Relaxed structures: PtGa2 with Al on 2 of 14 Ga sites

The cell and atoms relaxed within their starting symmetry. The learned potential PET-MAD chose the sites of any additives.

The crystal (Al2Ga12Pt7), relaxed in r2SCAN:
{"group": "P-1", "cell": {"a": 7.257, "b": 7.263, "c": 7.265, "alpha": 99.67, "beta": 99.58, "gamma": 99.62}, "sites": [["Al", "2i", 0.1068, 0.4638, 0.6784], ["Ga", "2i", 0.0352, 0.8198, 0.8929], ["Ga", "2i", 0.1783, 0.1085, 0.4644], ["Ga", "2i", 0.249, 0.7491, 0.2501], ["Ga", "2i", 0.3213, 0.3932, 0.0351], ["Ga", "2i", 0.3921, 0.0345, 0.8207], ["Ga", "2i", 0.4634, 0.6779, 0.6075], ["Pt", "1f", 0.5, 0, 0.5], ["Pt", "2i", 0.0717, 0.1447, 0.7853], ["Pt", "2i", 0.211, 0.4297, 0.3598], ["Pt", "2i", 0.3556, 0.7125, 0.9272]]}
